Relaxed structures from a DFT study of an N vacancy near the interface of SiO2 on Si3N4

They can include metastable forms and reference structures, such as a clean host or a free molecule. Learned potentials proposed many of the starting structures, and made any amorphous part.

A periodic cell (H22N161O150Si194, charge -1), relaxed in HSE06:
527
Lattice="11.3 11.3 0 -11.3 11.3 0 0.0291 0.0511 25.4063" pbc="T T T"
O -4.989 10.149 0.134
O 6.309 10.141 0.132
Si -4.423 8.629 0.233
Si 6.871 8.62 0.235
N 1.798 6.481 0.349
Si -8.082 9.733 0.306
Si 3.227 9.733 0.31
O -0.805 10.591 0.335
O 10.502 10.579 0.319
O -2.298 5.926 0.368
N -0.576 7.88 0.431
O -2.295 17.204 0.368
N 1.805 17.78 0.356
N -0.576 19.164 0.434
Si -1.651 2.262 0.696
Si -1.659 13.55 0.706
O 4.996 5.918 0.793
N -7.096 8.376 0.805
N 4.199 8.368 0.806
O 5.007 17.23 0.791
O -0.201 2.955 0.948
N 1.687 9.277 0.881
O -0.211 14.251 0.944
N 1.684 20.566 0.884
Si 1.164 2.025 1.063
N -7.516 11.147 1.086
N 3.793 11.148 1.086
Si 1.161 13.331 1.069
Si -5.17 16.096 1.084
Si 6.137 16.108 1.093
N -2.978 3.108 1.3
Si 3.484 3.835 1.327
Si -5.785 10.913 1.279
Si 5.525 10.912 1.281
N -2.996 14.394 1.291
Si 3.491 15.14 1.328
Si -1.286 6.633 1.413
Si -1.281 17.911 1.41
N -5.027 12.34 1.618
N 6.287 12.34 1.611
O -8.733 13.843 1.681
O 2.568 13.851 1.679
N -6.208 14.814 1.724
N 5.101 14.82 1.723
N -4.66 7.97 1.819
N 6.635 7.958 1.818
N 9.278 12.176 1.817
Si -0.67 11.131 1.895
Si 10.631 11.127 1.876
N -2.026 12.177 1.853
N -0.094 5.519 2.003
Si 1.527 6.139 1.968
N -0.085 16.806 2.001
Si 1.532 17.439 1.977
Si -3.521 12.899 2.081
Si 7.792 12.906 2.074
N 0.691 0.877 2.207
N 0.679 12.192 2.223
N 2.715 4.964 2.332
N 2.728 16.274 2.337
N -4.178 5.294 2.438
Si -6.255 8.422 2.368
Si 5.042 8.413 2.364
N -4.181 16.577 2.422
Si 1.318 9.201 2.578
Si 1.314 20.492 2.582
Si -5.777 13.457 2.723
Si 5.534 13.458 2.714
Si -3.253 3.903 2.809
N -6.085 10.061 2.794
N 5.217 10.051 2.793
Si -3.254 15.192 2.805
N -0.308 21.074 2.85
N -2.138 7.136 2.895
N -0.301 9.779 2.868
Si -7.535 11.022 2.883
Si 3.77 11.021 2.879
Si -3.896 18.215 2.94
N -2.142 18.398 2.891
Si -3.892 6.94 2.959
H -1.012 9.061 2.953
H -1.019 20.359 2.953
N 1.482 7.549 3.07
N 1.481 18.843 3.092
H 3.633 6.868 3.433
N -4.222 13.849 3.41
N 7.087 13.851 3.405
Si -0.316 4.631 3.461
N -8.902 10.18 3.512
N 2.396 10.191 3.509
Si -0.308 15.903 3.45
H 3.639 18.194 3.473
N -6.986 12.566 3.632
N 4.326 12.563 3.613
N 0.873 3.422 3.732
N -1.804 3.868 3.75
N -6.881 7.495 3.684
N 4.408 7.471 3.66
N 0.895 14.72 3.731
N -1.792 15.123 3.727
Si 0.716 1.688 3.82
Si 2.379 4.233 3.841
Si 0.717 12.995 3.842
Si 2.395 15.538 3.842
H -1.551 1.91 4.138
H -1.576 13.081 4.124
N -0.827 1.272 4.429
Si -1.63 6.753 4.535
N -0.799 12.573 4.511
Si -1.637 17.983 4.521
N -0.136 6.008 4.639
N 6.827 7.348 4.559
N -4.462 7.419 4.577
N -0.128 17.275 4.636
N 2.41 5.661 4.716
Si 1.35 6.92 4.714
N 2.419 16.951 4.741
Si 1.351 18.201 4.739
N -9.335 12.431 4.893
N 1.987 12.449 4.885
N 3.422 3.517 4.991
N 3.473 14.828 4.958
N -2.854 5.6 5.102
Si 5.239 7.184 5.132
Si -9.394 10.705 5.101
Si 1.91 10.727 5.101
Si -7.776 13.155 5.106
Si 3.548 13.169 5.08
N -2.856 16.816 5.085
Si -6.044 7.229 5.16
H -3.895 13.749 5.202
H 7.478 13.767 5.165
Si -2.259 4.069 5.466
Si -2.259 15.285 5.452
N 0.342 21.696 5.663
N -2.009 7.82 5.85
N 0.388 10.437 5.758
Si 10.303 11.587 5.754
N -2.031 19.032 5.827
Si -3.495 6.898 5.923
Si -0.948 11.623 5.875
N 8.114 14.024 5.929
Si -3.513 18.104 5.893
Si 3.29 4.983 5.956
N 4.848 5.658 6.009
N -3.252 13.998 5.959
Si 3.341 16.274 5.952
N 4.883 16.987 6.002
H 5.577 10.719 6.093
N 1.859 7.699 6.189
N 3.072 10.151 6.238
N 8.957 10.634 6.222
N 1.877 18.95 6.237
N -8.239 10.117 6.252
N -2.338 10.72 6.332
H -0.509 5.101 6.448
H -5.762 10.667 6.433
H -0.424 16.242 6.358
N 5.064 8.28 6.492
N -6.226 8.284 6.564
N 4.212 12.836 6.639
N -1.115 15.562 6.647
N -1.164 4.374 6.702
N -7.145 12.819 6.685
Si -7.939 8.498 6.82
Si 3.357 8.525 6.768
Si 4.377 11.118 6.827
Si -1.95 9.118 6.926
Si -1.988 20.344 6.859
Si -7.036 11.117 6.981
N -0.577 0.834 7.298
N 2.256 5.166 7.358
N -4.281 6.569 7.388
N -0.467 12.149 7.399
N 2.367 16.393 7.401
Si -5.53 16.55 7.42
Si 5.818 16.577 7.4
N -4.311 17.821 7.354
Si 0.348 21.922 7.375
Si 0.471 10.681 7.485
Si 7.482 13.78 7.498
N 6.076 14.853 7.54
Si -3.852 13.779 7.551
N -5.268 14.825 7.637
Si 1.818 6.797 7.724
N 7.707 9.134 7.68
N -3.584 9.166 7.745
Si 8.018 10.867 7.685
Si 6.334 8.115 7.768
Si -3.312 10.904 7.788
N 6.848 12.135 7.774
Si 1.875 18.021 7.759
Si -4.955 8.143 7.862
N -4.527 12.162 7.927
N -0.536 20.55 7.926
N -0.481 9.311 7.971
Si 4.705 13.848 8.041
Si -6.657 13.838 8.09
N -9.693 11.5 8.152
Si -1.036 15.06 8.246
N 0.553 3.156 8.279
Si -1.073 3.807 8.277
N 3.169 7.686 8.283
N 0.606 14.45 8.28
N 3.194 18.944 8.339
Si 0.505 1.488 8.409
N 1.698 11.561 8.403
N -2.39 2.71 8.506
N 4.365 10.768 8.514
N -2.403 14.017 8.501
Si 1.926 4.07 8.626
Si 0.521 12.805 8.596
N -7.114 10.834 8.705
Si 2.004 15.279 8.668
N 4.87 5.512 8.835
N 4.948 16.806 8.844
N 0.579 6.952 8.926
N -8.079 14.374 8.869
N 0.602 18.208 8.923
N 3.271 14.217 8.958
Si 5.734 11.67 9.108
N 8.881 11.139 9.151
N -2.452 11.182 9.236
Si -5.668 11.67 9.243
N 5.642 8.081 9.349
Si 0.285 8.609 9.314
Si 0.239 19.858 9.276
Si 4.288 7.006 9.401
Si -8.734 10.957 9.443
Si 4.333 18.276 9.449
N -5.668 8.128 9.473
Si 2.842 10.819 9.474
N -1.09 4.864 9.625
Si 9.377 12.742 9.575
Si -1.97 12.804 9.65
N 5.327 13.221 9.574
N -1.078 16.146 9.575
H -6.055 16.256 9.594
H 5.358 16.259 9.592
N -6.255 13.154 9.709
N 1.759 9.492 9.883
N 1.674 20.822 9.857
N -0.244 1.263 9.967
H -1.952 4.893 10.148
N 1.692 4.854 10.149
N -0.335 12.692 10.072
N 1.747 16.124 10.148
Si 0.237 5.77 10.211
N 6.479 10.612 10.181
H -1.892 16.065 10.165
Si 0.262 17 10.189
N -4.883 10.641 10.307
Si -7.79 13.598 10.414
Si 3.837 13.488 10.465
Si 8.036 11.12 10.634
Si 5.817 9.119 10.663
Si -3.311 11.198 10.705
N -8.935 12.279 10.681
N -0.426 8.733 10.863
Si -5.469 9.134 10.855
N 3.505 11.78 10.863
N -0.416 19.932 10.863
N 3.83 6.566 11.008
N 8.403 12.811 10.96
N -3.024 12.907 10.991
N 3.891 17.758 11.036
H -2.526 18.298 11.017
H -2.51 7.076 11.067
Si 2.914 5.079 11.325
Si 2.959 16.269 11.329
Si 0.584 0.821 11.374
N 4.321 9.27 11.532
Si 1.088 9.368 11.466
Si 1.145 20.468 11.45
Si 0.549 12.651 11.595
N 3.756 14.749 11.697
N -7.696 14.804 11.688
N -0.123 6.316 11.843
Si -1.33 7.599 11.772
N -0.145 17.514 11.824
Si -1.355 18.796 11.752
O 6.843 8.703 11.87
N -6.881 9.151 11.911
O -4.311 8.762 11.961
Si 3.688 7.81 12.225
N 8.512 10.689 12.242
N 0.817 10.816 12.245
Si 4.192 10.872 12.222
Si -7.559 7.603 12.311
N -10.416 10.631 12.262
N -2.711 10.818 12.282
N 1.989 8.146 12.403
N 2.012 19.272 12.389
Si 8.952 12.392 12.5
Si -2.429 12.551 12.549
N -0.628 1.5 12.607
O 2.233 5.489 12.748
N -0.832 13.051 12.734
O 2.248 16.684 12.746
Si 1.173 6.707 12.925
Si 7.116 9.945 12.917
N 5.816 11.127 12.863
Si 1.141 17.858 12.914
Si -3.96 9.981 13.025
O 5.574 16.034 12.999
O -5.904 16.152 12.976
N -5.335 11.078 13.054
N -1.705 8.204 13.336
Si -6.776 10.213 13.322
Si -6.911 14.887 13.263
Si 4.443 14.877 13.316
N -1.766 19.447 13.287
O 3.192 11.02 13.495
O -8.132 11.075 13.533
H -1.236 20.293 13.463
H -1.117 9.001 13.566
O 7.872 12.879 13.638
O -6.061 13.579 13.619
N 4.562 7.309 13.721
Si 1.58 10.851 13.742
O -3.479 13.008 13.719
O 5.257 13.559 13.697
N -6.675 7.047 13.765
Si -9.688 10.694 13.798
O -3.955 18.062 13.792
Si -5.309 5.977 13.942
Si 5.84 6.118 13.888
O -3.871 6.779 13.915
Si 6.321 12.402 13.905
Si -4.976 12.469 13.989
Si 0.002 1.812 14.138
O 1.045 3.038 14.212
Si -0.031 13.309 14.174
O 0.975 14.57 14.284
Si -3.029 19.259 14.429
O 0.975 6.943 14.529
Si -2.921 7.988 14.521
O 0.806 18.117 14.494
O 3.446 3.768 14.612
N 7.288 9.397 14.556
O -10.459 11.815 14.633
O 0.893 12.034 14.581
O 3.457 15.116 14.633
N -3.806 9.468 14.665
O 1.321 9.576 14.71
O 1.412 20.669 14.666
N -6.53 9.533 14.914
O -1.172 2.058 15.199
Si -6.841 7.905 15.252
Si 4.141 8.051 15.254
Si 1.762 8.154 15.334
O 4.674 9.588 15.321
O -1.137 13.507 15.321
O -5.302 16.67 15.318
Si 2.12 3.275 15.415
O -5.119 5.185 15.354
O 6.246 11.767 15.403
Si 1.467 19.266 15.445
O -5.072 11.839 15.497
Si 2.084 14.711 15.455
Si -5.1 10.195 15.642
Si 6.15 10.163 15.676
O 2.989 18.901 15.824
O -2.358 19.084 15.896
O -2.232 7.811 15.974
O -8.965 13.168 16.245
O 2.307 13.304 16.285
O -5.735 7.409 16.355
O 1.436 4.355 16.455
O 5.019 7.356 16.485
O 1.364 15.776 16.521
Si -5.01 5.997 16.738
Si -1.145 1.969 16.802
O -0.84 5.839 16.827
Si 6 6.08 16.754
O 1.253 8.165 16.878
Si -1.108 13.279 16.893
O -1.109 17.056 16.895
O 0.765 19.485 16.879
Si -2.047 6.825 17.235
O -2.584 12.766 17.233
O 8.684 12.806 17.214
Si -2.255 18.156 17.22
O 0.026 0.992 17.312
O -5.181 9.962 17.257
O 6.256 10 17.304
O 0.052 12.264 17.347
Si 0.122 4.672 17.384
O -3.52 6.142 17.355
Si -9.67 12.181 17.373
Si 1.659 12.251 17.386
Si 0.018 16.017 17.448
O -3.808 17.651 17.362
O -0.845 3.392 17.461
O -9.409 10.554 17.451
O 1.992 10.637 17.478
O -0.799 14.651 17.664
O -5.989 16.33 17.723
O 5.445 16.446 17.775
Si 1.342 9.258 18.074
Si 1.161 20.524 18.076
O -6.632 14.002 18.398
O 4.694 14.092 18.375
O -0.153 9.601 18.618
Si -5.488 10.736 18.65
Si -3.378 13.067 18.586
Si 7.944 13.106 18.606
O -4.061 14.537 18.56
O 7.275 14.581 18.618
O -1.815 18.886 18.617
O -1.67 7.511 18.667
Si 5.836 10.788 18.662
O -9.062 12.815 18.736
O 2.263 12.892 18.749
Si -5.548 15.161 18.719
O -0.261 20.983 18.705
O -6.961 11.382 18.826
O 4.37 11.465 18.762
O -4.524 11.994 18.779
O 6.791 12.051 18.828
Si 5.79 15.222 18.751
O 0.512 5.044 18.893
O 0.43 16.503 18.925
Si 3.827 12.951 19.131
Si -7.504 12.874 19.157
O 2.047 19.702 19.186
O 2.177 8.485 19.256
Si -1.281 8.852 19.507
Si -1.4 20.175 19.523
O -2.684 9.614 19.768
O 8.525 9.665 19.799
O -2.305 12.82 19.759
O 9.034 12.824 19.756
O -5.229 9.786 19.942
O 6.001 9.862 19.99
O 3.857 6.566 20.216
O -5.566 15.904 20.151
O 5.712 15.927 20.196
O 3.817 17.888 20.199
Si 0.726 4.971 20.486
Si 2.535 7.482 20.489
Si 0.683 16.302 20.502
Si 2.478 18.782 20.472
O 1.838 3.819 20.716
O -7.417 13.374 20.688
O 3.908 13.445 20.667
O 1.799 15.139 20.674
O 1.321 6.447 20.867
Si -3.888 9.819 20.853
Si 7.343 9.875 20.9
O 1.298 17.752 20.944
O -0.643 8.784 21.012
O -0.751 20.052 21.024
Si 4.853 5.596 21.071
Si 4.807 16.932 21.078
O -0.642 4.558 21.311
Si -2.34 12.284 21.278
Si 8.951 12.302 21.284
O -0.673 15.852 21.324
Si 3.123 3.238 21.504
O -3.62 11.289 21.531
Si 3.086 14.572 21.477
O 7.644 11.347 21.561
O -1.044 11.38 21.613
O 10.217 11.364 21.633
O 2.862 19.766 21.712
O 2.902 8.424 21.764
O 4.001 4.527 21.947
O 3.933 15.875 21.947
O -5.53 6.543 21.978
O 5.817 6.506 21.97
O -3.984 8.672 21.994
O 7.265 8.71 22.023
O -2.341 2.419 22.074
Si -0.435 9.973 22.124
O -2.351 13.691 22.083
Si -0.49 21.244 22.125
O 1.144 10.268 22.36
O 1.089 21.543 22.351
Si -1.252 3.56 22.477
Si -1.274 14.845 22.484
O -8.643 13.773 22.821
O 2.622 13.78 22.782
Si -4.487 7.389 22.867
Si 6.814 7.391 22.874
O -0.011 2.685 23.001
Si -9.129 9.207 22.961
Si 2.199 9.209 22.974
O -0.029 13.986 23.023
O -3.222 6.455 23.27
O -3.204 17.782 23.284
O -1.142 9.471 23.486
O -1.176 20.738 23.493
Si 1.406 2.947 23.689
O -1.949 4.336 23.719
Si 1.397 14.25 23.689
O -1.982 15.62 23.717
O 1.447 4.626 23.755
O 1.277 8.161 23.803
O 1.445 15.926 23.768
O 1.273 19.445 23.799
O 3.677 6.539 24.011
O 3.676 17.85 24.014
O -8.101 9.837 24.059
O 3.227 9.837 24.068
Si -2.965 5.362 24.449
N -5.183 7.788 24.384
N 6.111 7.776 24.388
Si -2.973 16.663 24.447
Si 2.537 5.507 24.588
Si 2.542 16.809 24.59
H -1.743 1.836 24.729
H -1.751 13.102 24.746
O 1.506 1.888 24.91
O 1.516 13.196 24.915
O -4.371 4.76 25.032
O -4.383 16.065 25.02
Si -6.588 7.17 25.133
Si 4.707 7.16 25.135
Si -1.333 9.276 25.077
Si -1.339 20.558 25.085
O 3.348 4.235 25.185
O 3.361 15.543 25.186
O -2.854 8.892 25.32
Si 1.081 8.001 25.392
O 8.443 8.878 25.35
Si 1.079 19.292 25.391
